Relaxed surfaces of MoIr3 (P63/mmc)

Miller indices refer to the conventional cell with roughly a = 5.5 Å, c = 4.4 Å. A slab's termination, or an adsorbate's site, needn't be the most stable one. Unless it was free, the lattice is the bulk crystal's, which may come from another functional.

A (0001) slab (12 Ir and 4 Mo atoms), relaxed in r2SCAN:
16
Lattice="5.5022 0 0 -2.7511 4.765 0 0 0 21.1615" pbc="T T F"
Ir 1.424 0.822 7.341
Ir 4.078 0.822 7.341
Ir 2.751 3.121 7.341
Mo 0 3.177 7.362
Ir 0 1.566 9.477
Mo 2.751 1.588 9.461
Ir -1.395 3.982 9.477
Ir 1.395 3.982 9.477
Ir 1.357 0.783 11.685
Ir 4.146 0.783 11.685
Mo 0 3.177 11.701
Ir 2.751 3.199 11.685
Ir 0 1.644 13.82
Mo 2.751 1.588 13.8
Ir -1.327 3.943 13.82
Ir 1.327 3.943 13.82

A (0001) slab with CO added as an adsorbate (1 C, 36 Ir, 12 Mo and 1 O atoms), relaxed in r2SCAN with the first 24 atoms held:
50
Lattice="0 9.53 0 -8.2532 4.765 0 0 0 21.1615" pbc="T T F"
Ir -1.424 0.822 6.091
Ir -2.751 3.121 6.091
Mo -5.502 3.177 6.112
Mo 0 3.177 6.112
Ir -6.829 5.587 6.091
Ir -4.175 5.587 6.091
Ir -1.327 5.587 6.091
Ir -5.502 7.886 6.091
Mo -2.751 7.942 6.112
Ir 0 7.886 6.091
Ir -6.926 10.352 6.091
Ir -4.078 10.352 6.091
Mo -2.751 1.588 8.211
Ir 0 1.566 8.227
Ir -6.897 3.982 8.227
Ir -4.108 3.982 8.227
Ir -1.395 3.982 8.227
Ir -2.751 6.331 8.227
Mo -5.502 6.353 8.211
Mo 0 6.353 8.211
Ir -6.859 8.747 8.227
Ir -4.146 8.747 8.227
Ir -1.357 8.747 8.227
Ir -5.502 11.096 8.227
Ir -1.348 0.778 10.433
Ir -2.752 3.209 10.433
Mo -0.003 3.175 10.438
Ir -6.895 5.547 10.426
Ir -4.119 5.56 10.437
Ir -1.394 5.55 10.426
Ir -4.161 10.304 10.433
Ir -8.249 12.713 10.437
Mo -2.756 7.947 10.451
Ir -5.52 7.951 10.452
Ir -6.878 10.305 10.452
Mo -5.5 12.7 10.451
Mo -2.752 1.588 12.539
Mo -5.484 6.319 12.544
Mo -0.021 6.386 12.544
Ir -0.03 1.624 12.553
Ir -6.824 3.949 12.568
Ir -1.359 3.928 12.553
Ir -4.165 3.953 12.563
Ir -2.743 6.41 12.568
Ir -4.051 8.721 12.57
Ir -1.41 8.712 12.563
Ir -5.477 11.192 12.57
Ir -6.857 8.748 12.755
C -6.982 8.675 14.6
O -7.059 8.63 15.745

A (0001) slab with CO added as an adsorbate (1 C, 36 Ir, 12 Mo and 1 O atoms), relaxed in r2SCAN with the first 24 atoms held:
50
Lattice="0 9.53 0 -8.2532 4.765 0 0 0 21.1615" pbc="T T F"
Ir -1.424 0.822 6.091
Ir -2.751 3.121 6.091
Mo -5.502 3.177 6.112
Mo 0 3.177 6.112
Ir -6.829 5.587 6.091
Ir -4.175 5.587 6.091
Ir -1.327 5.587 6.091
Ir -5.502 7.886 6.091
Mo -2.751 7.942 6.112
Ir 0 7.886 6.091
Ir -6.926 10.352 6.091
Ir -4.078 10.352 6.091
Mo -2.751 1.588 8.211
Ir 0 1.566 8.227
Ir -6.897 3.982 8.227
Ir -4.108 3.982 8.227
Ir -1.395 3.982 8.227
Ir -2.751 6.331 8.227
Mo -5.502 6.353 8.211
Mo 0 6.353 8.211
Ir -6.859 8.747 8.227
Ir -4.146 8.747 8.227
Ir -1.357 8.747 8.227
Ir -5.502 11.096 8.227
Ir -1.349 0.784 10.437
Ir -2.754 3.186 10.425
Ir -1.402 5.549 10.437
Ir -6.891 5.551 10.434
Ir -4.113 5.551 10.434
Ir -5.502 7.954 10.439
Ir -6.857 10.315 10.432
Ir -4.147 10.315 10.432
Ir -8.251 12.716 10.425
Mo -5.502 3.178 10.462
Mo -0.004 3.179 10.452
Mo -2.747 7.944 10.452
Mo -2.738 1.582 12.547
Mo -0.013 6.347 12.546
Mo -5.502 6.414 12.549
Ir -0.016 1.657 12.572
Ir -6.849 3.956 12.634
Ir -4.155 3.956 12.634
Ir -1.326 3.966 12.567
Ir -2.735 6.422 12.572
Ir -6.931 8.72 12.567
Ir -4.073 8.72 12.567
Ir -1.425 8.731 12.567
Ir -5.502 11.129 12.561
C -5.502 4.053 14.168
O -5.502 4.119 15.342
